Relaxed structures: P-3m1 CaMg2Sb2(0001) on Fd-3m Si(111)

3 cells of CaMg2Sb2(0001) on 4 of Si(111), with [01-10] along [10-1]; the film is strained by −4.7% and −4.7% in the plane and +2.9% along its normal. The learned potential PET-MAD placed the film on the substrate, for up to three pairs of terminations. DFT then relaxed up to 6 Å on each side of the interface, with the rest of the substrate held and the rest of the film rigid, and the same atoms of each slab alone.

The interface (9 Ca, 4 H, 18 Mg, 18 Sb and 64 Si atoms), relaxed in r2SCAN+rVV10:
113
Lattice="7.6806 0 0 -3.8403 6.6516 0 0 0 61.44" pbc="T T F"
H 0.012 0.006 6.716
H 3.852 0.006 6.716
H -1.909 3.332 6.716
H 1.932 3.332 6.716
Si 0.009 0.004 8.21
Si 3.849 0.004 8.21
Si -1.912 3.33 8.21
Si 1.929 3.33 8.21
Si 1.928 1.111 8.966
Si 5.768 1.111 8.966
Si 0.008 4.437 8.966
Si 3.848 4.437 8.966
Si 1.929 1.112 11.315
Si 5.77 1.112 11.315
Si 0.009 4.438 11.315
Si 3.85 4.438 11.315
Si 0.01 2.22 12.095
Si 3.85 2.22 12.095
Si -1.911 5.546 12.095
Si 1.93 5.546 12.095
Si 0 2.217 14.441
Si 3.84 2.217 14.441
Si -1.92 5.543 14.441
Si 1.92 5.543 14.441
Si 0 0 15.225
Si 3.84 0 15.225
Si -1.92 3.326 15.225
Si 1.92 3.326 15.225
Si 0 0 17.577
Si 3.84 0 17.577
Si -1.92 3.326 17.577
Si 1.92 3.326 17.577
Si 1.92 1.109 18.361
Si 5.76 1.109 18.361
Si 0 4.434 18.361
Si 3.84 4.434 18.361
Si 1.92 1.109 20.713
Si 5.76 1.109 20.713
Si 0 4.434 20.713
Si 3.84 4.434 20.713
Si 0 2.217 21.497
Si 3.84 2.217 21.497
Si -1.92 5.543 21.497
Si 1.92 5.543 21.497
Si 0 2.217 23.848
Si 3.84 2.217 23.848
Si -1.92 5.543 23.848
Si 1.92 5.543 23.848
Si 0 0 24.632
Si 3.84 0 24.632
Si -1.92 3.326 24.632
Si 1.92 3.326 24.632
Si 0.007 0.002 26.989
Si 1.908 3.33 26.989
Si 5.756 3.313 26.989
Si -0.003 6.649 27.013
Si 3.837 4.433 27.741
Si 1.915 1.12 27.783
Si 5.77 1.101 27.784
Si -0.015 4.423 27.784
Si 3.831 4.433 30.104
Si 1.918 1.106 30.157
Si 5.745 1.1 30.158
Si -0.011 4.44 30.158
Si 3.829 2.235 30.875
Si -1.945 5.533 30.874
Si 1.927 5.531 30.879
Si -0.01 2.214 30.987
Mg 4.844 2.261 33.338
Mg 1.445 4.631 33.34
Mg -2.491 6.391 33.339
Sb -0.016 2.208 33.651
Sb -0.017 6.642 34.535
Sb 3.827 4.423 34.691
Ca 6.375 0.022 36.291
Ca 2.511 2.181 36.288
Ca -1.259 4.406 36.288
Sb 5.105 2.205 38.201
Sb 1.262 4.414 38.204
Sb -2.582 6.637 38.201
Mg -0.019 2.2 39.208
Mg 3.821 4.418 39.208
Mg -0.019 6.635 39.208
Mg 5.1 2.199 41.132
Mg 1.26 4.416 41.132
Mg -2.581 6.633 41.132
Sb -0.02 2.2 42.142
Sb 3.82 4.417 42.142
Sb -0.02 6.634 42.142
Ca 2.54 2.2 44.049
Ca -1.3 4.417 44.049
Ca 2.54 6.635 44.049
Sb 5.102 2.201 45.955
Sb 1.262 4.418 45.955
Sb -2.579 6.635 45.955
Mg -0.019 2.2 46.965
Mg 3.821 4.418 46.965
Mg -0.019 6.635 46.965
Mg 5.1 2.199 48.889
Mg 1.26 4.416 48.889
Mg -2.581 6.633 48.889
Sb -0.02 2.2 49.899
Sb 3.82 4.417 49.899
Sb -0.02 6.634 49.899
Ca 2.542 2.201 51.791
Ca -1.298 4.418 51.791
Ca 2.542 6.635 51.791
Sb 5.1 2.201 53.77
Sb 1.259 4.418 53.77
Sb -2.581 6.636 53.77
Mg -0.022 2.203 54.563
Mg 3.818 4.42 54.563
Mg -0.022 6.637 54.563

The strained slab of P-3m1 CaMg2Sb2(0001) alone (9 Ca, 18 Mg and 18 Sb atoms), relaxed in r2SCAN+rVV10:
45
Lattice="7.6806 0 0 -3.8403 6.6516 0 0 0 34.56" pbc="T T F"
Mg 5.096 2.202 6.765
Mg 1.255 4.418 6.768
Mg -2.585 6.636 6.77
Sb -0.024 2.2 7.565
Sb 3.817 4.417 7.561
Sb -0.023 6.635 7.561
Ca 2.54 2.198 9.541
Ca -1.301 4.415 9.542
Ca 2.539 6.632 9.542
Sb 5.099 2.2 11.437
Sb 1.258 4.417 11.437
Sb -2.583 6.635 11.437
Mg -0.021 2.202 12.44
Mg 3.819 4.419 12.44
Mg -0.021 6.637 12.44
Mg 5.098 2.2 14.364
Mg 1.257 4.418 14.364
Mg -2.583 6.635 14.364
Sb -0.022 2.202 15.374
Sb 3.818 4.419 15.374
Sb -0.022 6.636 15.374
Ca 2.538 2.202 17.28
Ca -1.302 4.419 17.28
Ca 2.538 6.636 17.28
Sb 5.1 2.202 19.186
Sb 1.259 4.42 19.186
Sb -2.581 6.637 19.186
Mg -0.021 2.202 20.197
Mg 3.819 4.419 20.197
Mg -0.021 6.637 20.197
Mg 5.098 2.2 22.121
Mg 1.257 4.418 22.121
Mg -2.583 6.635 22.121
Sb -0.022 2.202 23.131
Sb 3.818 4.419 23.131
Sb -0.022 6.636 23.131
Ca 2.54 2.203 25.023
Ca -1.3 4.42 25.023
Ca 2.54 6.637 25.023
Sb 5.097 2.203 27.001
Sb 1.257 4.42 27.001
Sb -2.583 6.637 27.001
Mg -0.024 2.205 27.795
Mg 3.816 4.422 27.795
Mg -0.024 6.639 27.795
